Relaxed surfaces of Zn3N2 (R-3m)

Miller indices refer to the conventional cell with roughly a = 3.4 Å, c = 57.1 Å. A slab's termination, or an adsorbate's site, needn't be the most stable one. Unless it was free, the lattice is the bulk crystal's, which may come from another functional.

A (0001) slab (6 N and 9 Zn atoms), relaxed in r2SCAN with the first 6 atoms held:
15
Lattice="3.4332 0 0 -1.7166 2.9733 0 0 0 30.835" pbc="T T F"
Zn 1.717 0.991 11.278
Zn 0 0 13.4
N 1.717 0.991 13.663
Zn 1.717 0.991 15.506
N 1.717 0.991 17.339
Zn 0 1.982 17.645
Zn 0 0 7.065
N 0 1.982 7.269
Zn 0 1.982 9.119
N 0 1.982 10.958
Zn 1.717 0.991 19.621
N 0 1.982 19.923
Zn 0 1.982 21.759
N 0 1.982 23.607
Zn 0 0 23.812

A (11-29) slab (42 N and 63 Zn atoms), relaxed in r2SCAN with the first 33 atoms held:
105
Lattice="5.9465 0 0 -0.9911 19.7017 0 0 0 25.0227" pbc="T T F"
Zn 0 8.606 10.843
Zn 4.955 2.122 10.866
Zn 4.955 15.215 10.854
N 4.955 3.891 11.345
N 0 10.385 11.325
N 4.955 16.991 11.335
Zn 2.973 4.187 11.425
Zn 3.964 10.639 11.394
Zn 0.991 17.294 11.417
Zn 4.955 6.092 11.941
Zn 0 12.687 11.948
N 2.973 6.387 12.021
N 1.982 12.99 12.03
Zn 2.973 19.342 11.972
N 0.991 19.596 12.041
Zn 1.982 1.673 12.523
Zn 2.973 8.157 12.5
Zn 1.982 14.766 12.511
N 1.982 3.443 13.002
N 2.973 9.936 12.982
N 1.982 16.542 12.992
Zn 0 3.738 13.082
Zn 0.991 10.19 13.051
Zn 3.964 16.845 13.074
Zn 1.982 5.643 13.598
Zn 2.973 12.238 13.605
Zn 0 18.893 13.629
N 0 5.939 13.678
N 4.955 12.541 13.687
N 3.964 19.147 13.698
Zn 4.955 1.224 14.18
Zn 0 7.708 14.157
Zn 4.955 14.317 14.168
N -0.093 8.227 6.749
N -0.57 14.665 6.724
N 4.852 1.517 7.145
Zn -0.656 16.415 7.2
Zn 5.039 3.283 7.327
Zn -0.012 9.966 7.256
Zn 0.259 0.276 7.455
Zn 1.461 7.651 7.492
Zn 3.807 14.199 7.5
Zn 0.619 13.444 7.621
Zn 4.809 6.942 7.673
N 4.945 5.011 7.923
N -0.817 18.08 7.947
N 0.229 11.574 8.07
N 2.29 13.947 8.532
Zn 3.834 0.833 8.612
Zn 3.186 4.991 8.569
N 2.928 7.237 8.556
Zn 0.957 18.258 8.635
N 1.873 0.696 8.75
Zn 3.226 9.025 9.035
Zn 1.757 2.529 9.055
Zn 4.598 11.949 9.065
Zn 2.115 15.693 9.079
N 3.116 10.763 9.641
N 1.863 4.266 9.692
Zn -0.086 4.855 9.711
Zn 1.164 11.019 9.735
Zn 4.102 17.861 9.72
N 2.164 17.38 9.763
Zn 1.964 6.647 10.324
Zn 2.845 13.289 10.338
Zn 0.907 0.219 10.446
N 4.877 0.341 10.365
N 0.013 6.859 10.381
N 4.853 13.426 10.449
N 4.942 2.971 14.642
Zn 4.049 9.611 14.577
N 5.058 16.106 14.574
Zn 2.992 3.184 14.699
N 0.078 9.489 14.658
Zn 1.119 16.243 14.685
Zn 5.042 4.975 15.312
N 3.092 5.564 15.331
Zn -0.137 11.671 15.302
N 1.8 12.152 15.26
Zn 2.8 18.513 15.288
N 0.849 18.769 15.382
Zn 1.849 13.838 15.943
Zn 1.73 0.805 15.987
Zn 3.198 7.301 15.967
Zn -0.633 17.582 15.957
N 3.082 9.134 16.273
Zn 1.121 8.997 16.41
Zn 3.008 11.274 16.388
N 2.027 2.593 16.466
Zn 1.77 4.839 16.454
N 1.675 15.585 16.491
N 3.735 17.958 16.952
N 0.01 4.819 17.099
N 4.781 11.452 17.075
Zn 0.147 2.888 17.35
Zn 3.346 16.087 17.401
Zn 3.495 2.179 17.531
Zn 0.158 15.333 17.523
Zn 4.697 9.554 17.567
Zn -0.084 6.547 17.696
Zn 4.62 13.117 17.823
Zn 3.977 19.566 17.767
N 0.104 8.313 17.878
N 5.048 1.603 18.274
N 4.534 14.867 18.299

A (11-26) slab (42 N and 63 Zn atoms), relaxed in r2SCAN with the first 39 atoms held:
105
Lattice="5.9465 0 0 1.9822 19.3242 0 0 0 25.9352" pbc="T T F"
Zn 2.973 15.68 10.896
N 1.982 6.865 11.049
N 4.955 15.989 10.951
Zn 5.947 7.166 11.103
Zn 4.955 17.799 11.278
Zn 1.982 9.108 11.454
N 5.947 9.409 11.508
N 2.973 0.286 11.605
Zn 4.955 0.595 11.661
Zn 5.947 11.214 11.834
Zn 0.991 2.683 12.038
N 4.955 2.942 12.085
N 5.947 13.027 12.161
Zn 3.964 13.287 12.208
Zn 4.955 4.756 12.412
Zn 5.947 15.375 12.585
N 1.982 15.684 12.641
N 4.955 6.56 12.738
Zn 2.973 6.861 12.792
Zn 1.982 17.494 12.968
Zn 4.955 8.803 13.143
N 2.973 9.104 13.197
N 1.982 19.305 13.294
Zn 1.982 0.29 13.35
Zn 2.973 10.909 13.523
Zn 3.964 2.378 13.727
N 1.982 2.637 13.774
N 2.973 12.722 13.85
Zn 6.938 12.982 13.897
Zn 1.982 4.451 14.101
Zn 2.973 15.07 14.274
N 4.955 15.379 14.33
N 1.982 6.255 14.427
Zn 5.947 6.556 14.482
Zn 4.955 17.189 14.657
Zn 1.982 8.498 14.832
N 5.947 8.8 14.887
N 4.955 19 14.984
Zn 6.938 19.309 15.04
N 1.926 4.225 7.141
Zn 2.055 6.014 7.199
N 5.395 16.851 7.239
Zn 3.224 2.928 7.5
Zn 5.299 18.644 7.554
N 1.957 7.782 7.659
Zn 6.01 7.987 8.007
Zn 3.801 16.462 8.01
N 3.136 1.06 8.127
N 5.976 10.144 8.121
Zn 6.002 11.978 8.212
Zn 6.584 15.651 8.186
Zn 1.926 9.681 8.252
Zn 0.863 3.567 8.584
N 4.856 3.43 8.734
N 6.186 13.747 8.732
Zn 4.916 1.287 8.804
Zn 4.805 5.298 8.829
N 2.288 16.266 9.058
N 4.903 7.082 9.315
Zn 2.962 7.467 9.371
Zn 2.088 18.047 9.479
Zn 4.642 14.347 9.663
Zn 4.995 9.664 9.76
Zn 2.098 0.98 9.911
N 3.035 9.843 9.866
N 0.168 0.476 9.993
Zn 3.047 11.661 10.031
N 1.901 3.243 10.383
Zn 3.877 3.132 10.46
N 3.076 13.443 10.477
Zn 7.051 13.579 10.525
Zn 1.936 5.078 10.652
Zn 5.993 10.587 15.283
Zn 0.878 2.085 15.411
N 4.853 2.221 15.458
Zn 4.052 12.532 15.475
N 6.028 12.421 15.553
Zn 4.882 4.003 15.904
N 1.814 15.188 15.943
Zn 5.831 14.685 16.024
N 4.893 5.821 16.07
Zn 2.934 6 16.175
Zn 3.286 1.318 16.272
Zn 1.876 16.942 16.456
Zn 4.967 8.198 16.564
N 3.026 8.583 16.62
N 7.623 18.723 16.877
Zn 3.124 10.366 17.106
Zn 3.013 14.377 17.132
N 1.743 1.918 17.203
N 3.072 12.234 17.201
Zn 7.066 12.097 17.351
Zn 1.345 0.014 17.749
Zn 1.927 3.686 17.723
Zn 6.002 5.983 17.683
N 1.952 5.521 17.815
N 4.793 14.604 17.808
Zn 1.919 7.678 17.928
Zn 6.11 18.526 17.926
N 5.972 7.882 18.276
Zn 4.705 12.736 18.435
Zn 4.612 16.345 18.381
Zn 5.873 9.651 18.737
N 4.516 18.138 18.696
N 6.003 11.44 18.794

A (11-23) slab (42 N and 63 Zn atoms), relaxed in r2SCAN with the first 39 atoms held:
105
Lattice="5.9465 0 0 -0.9911 19.0941 0 0 0 25.7169" pbc="T T F"
N 2.973 1.369 10.748
Zn 4.955 1.682 10.777
Zn 0.991 3.795 10.967
N 4.955 4.058 10.991
Zn 4.955 5.893 11.157
N 4.955 7.719 11.322
Zn 2.973 8.024 11.349
Zn 4.955 9.99 11.527
N 2.973 10.295 11.554
Zn 2.973 12.12 11.719
N 2.973 13.956 11.885
Zn 0.991 14.218 11.908
Zn 2.973 16.332 12.099
N 4.955 16.644 12.127
Zn 4.955 18.477 12.293
N 0 1.215 12.458
Zn 1.982 1.528 12.486
Zn 3.964 3.641 12.677
N 1.982 3.903 12.701
Zn 1.982 5.739 12.866
N 1.982 7.565 13.031
Zn 0 7.87 13.059
Zn 1.982 9.835 13.236
N 0 10.14 13.264
Zn 0 11.966 13.429
N 0 13.802 13.594
Zn 3.964 14.064 13.618
Zn 0 16.177 13.809
N 1.982 16.49 13.837
Zn 1.982 18.322 14.002
N 2.973 1.061 14.168
Zn 4.955 1.374 14.196
Zn 0.991 3.487 14.387
N 4.955 3.749 14.41
Zn 4.955 5.585 14.576
N 4.955 7.411 14.741
Zn 2.973 7.715 14.768
Zn 4.955 9.681 14.946
N 2.973 9.986 14.973
N 2.3 17.345 6.72
Zn 3.163 0.079 6.796
Zn 3.732 3.148 6.936
N 2.564 1.781 7.092
Zn 4.889 6.356 7.497
Zn 0.689 17.107 7.523
N 4.825 4.51 7.586
Zn 3.513 16.262 7.757
N 4.888 8.158 7.85
Zn 3.033 12.557 8.049
Zn 0.403 3.414 8.145
Zn 3.004 8.581 8.12
N 3.025 10.702 8.094
Zn 4.898 10.202 8.272
N 3.167 14.372 8.43
N -0.858 17.162 8.546
Zn 4.854 19.023 8.592
Zn 2.13 1.69 9.017
N 0.067 1.688 9.073
N 1.882 4.251 9.258
Zn 1.885 6.08 9.281
Zn 1.62 15.07 9.33
Zn 3.843 4.098 9.37
N 1.917 7.89 9.578
Zn -0.047 8.131 9.587
Zn 2.023 10.325 9.786
N 0.058 10.53 9.842
Zn 0.061 12.364 9.861
N 0.08 14.171 10.171
Zn 4.075 14.34 10.202
Zn -0.168 16.675 10.364
N 1.871 16.751 10.46
Zn 2.01 18.59 10.492
Zn 3.025 11.807 15.214
Zn 1.086 13.793 15.228
N 3.063 13.66 15.318
N 4.794 16.532 15.491
Zn 2.895 15.971 15.578
N 0.072 1.05 15.853
Zn 2.111 0.984 15.918
Zn 4.818 18.339 15.873
Zn 3.856 3.418 16.014
N 1.897 3.542 16.154
Zn 1.901 5.35 16.427
N 1.912 7.179 16.426
Zn -0.047 7.343 16.509
Zn 1.983 9.555 16.695
N 0.049 9.977 16.713
Zn 0.095 15.868 16.719
Zn 0.161 11.8 17.036
N 0.116 13.675 16.975
Zn 0.415 2.562 17.083
Zn 4.112 13.549 17.133
N 1.88 16.076 17.37
N 2.588 0.563 17.785
Zn 1.895 17.871 17.785
N 4.79 3.393 17.858
Zn 3.024 7.478 18.02
Zn 4.88 9.207 18.088
Zn 1.741 14.261 18.146
Zn 3.776 1.866 18.182
N 4.921 7.027 18.188
Zn 4.887 5.199 18.25
N 2.992 9.42 18.435
N 3.05 13.013 18.63
Zn 2.903 11.227 18.724

A (11-23) slab (42 N and 63 Zn atoms), relaxed in r2SCAN with the first 39 atoms held:
105
Lattice="5.9465 0 0 -0.9911 19.0941 0 0 0 25.7302" pbc="T T F"
N 0 13.802 10.747
Zn 3.964 14.064 10.771
Zn 0 16.177 10.962
N 1.982 16.49 10.99
Zn 1.982 18.322 11.155
N 2.973 1.061 11.321
Zn 4.955 1.374 11.349
Zn 0.991 3.487 11.54
N 4.955 3.749 11.564
Zn 4.955 5.585 11.729
N 4.955 7.411 11.894
Zn 2.973 7.715 11.922
Zn 4.955 9.681 12.099
N 2.973 9.986 12.127
Zn 2.973 11.812 12.291
N 2.973 13.647 12.457
Zn 0.991 13.91 12.481
Zn 2.973 16.023 12.671
N 4.955 16.336 12.7
Zn 4.955 18.168 12.865
N 0 0.906 13.031
Zn 1.982 1.219 13.059
Zn 3.964 3.332 13.25
N 1.982 3.595 13.273
Zn 1.982 5.43 13.439
N 1.982 7.256 13.604
Zn 0 7.561 13.631
Zn 1.982 9.527 13.809
N 0 9.832 13.836
Zn 0 11.657 14.001
N 0 13.493 14.167
Zn 3.964 13.755 14.19
Zn 0 15.869 14.381
N 1.982 16.181 14.409
Zn 1.982 18.014 14.575
N 2.973 0.752 14.74
Zn 4.955 1.065 14.768
Zn 0.991 3.178 14.959
N 4.955 3.44 14.983
N -0.019 10.834 6.809
Zn 0.104 12.64 6.915
Zn 1.087 16.007 7.12
Zn 1.615 10.371 7.443
N 0.225 14.4 7.391
Zn 2.68 0.028 7.491
N 2.2 17.382 7.477
N 2.587 1.823 7.915
Zn 5.149 5.83 8.022
Zn 4.505 2.1 8.192
Zn 1.156 3.264 8.238
N 5.258 3.996 8.194
Zn 5.048 9.77 8.194
Zn 4.555 15.015 8.241
N 5.017 7.658 8.344
N 3.037 10.146 8.624
Zn 3.278 12.009 8.719
Zn 3.246 7.954 8.886
N 3.145 13.823 8.99
Zn 1.212 14.112 9.177
Zn 2.818 16.77 9.225
Zn 4.92 18.452 9.184
N 4.825 16.625 9.349
N 5.809 1.187 9.478
Zn 1.872 1.428 9.773
Zn 4.032 3.905 9.823
N 2.069 3.984 9.92
Zn 1.865 5.784 9.984
Zn -0.076 7.918 10.141
N 1.914 7.612 10.196
N -0.051 10.121 10.314
Zn 1.937 9.867 10.401
Zn -0.057 11.947 10.486
Zn 5.013 5.295 15.244
Zn 3.018 7.376 15.329
N 5.006 7.121 15.416
N 3.041 9.63 15.534
Zn 5.031 9.324 15.589
Zn 3.09 11.458 15.746
N 2.886 13.259 15.81
Zn 0.923 13.338 15.907
Zn 3.084 15.814 15.957
N 5.093 16.055 16.253
N 0.13 0.617 16.381
Zn 2.138 0.473 16.506
Zn 4.991 17.884 16.546
Zn 3.743 3.13 16.553
N 1.81 3.419 16.74
Zn 1.709 9.288 16.845
Zn 1.678 5.233 17.011
N 1.918 7.096 17.106
N -0.062 9.584 17.386
Zn 0.401 2.227 17.49
Zn -0.093 7.472 17.536
N -0.303 13.246 17.537
Zn 3.8 13.978 17.492
Zn 0.45 15.142 17.539
Zn -0.193 11.412 17.708
N 2.368 15.419 17.815
Zn 2.276 17.214 18.24
N 4.731 2.842 18.339
Zn 3.34 6.871 18.287
N 1.764 18.954 18.253
Zn 3.869 1.236 18.61
Zn 4.851 4.603 18.816
N 4.974 6.408 18.921
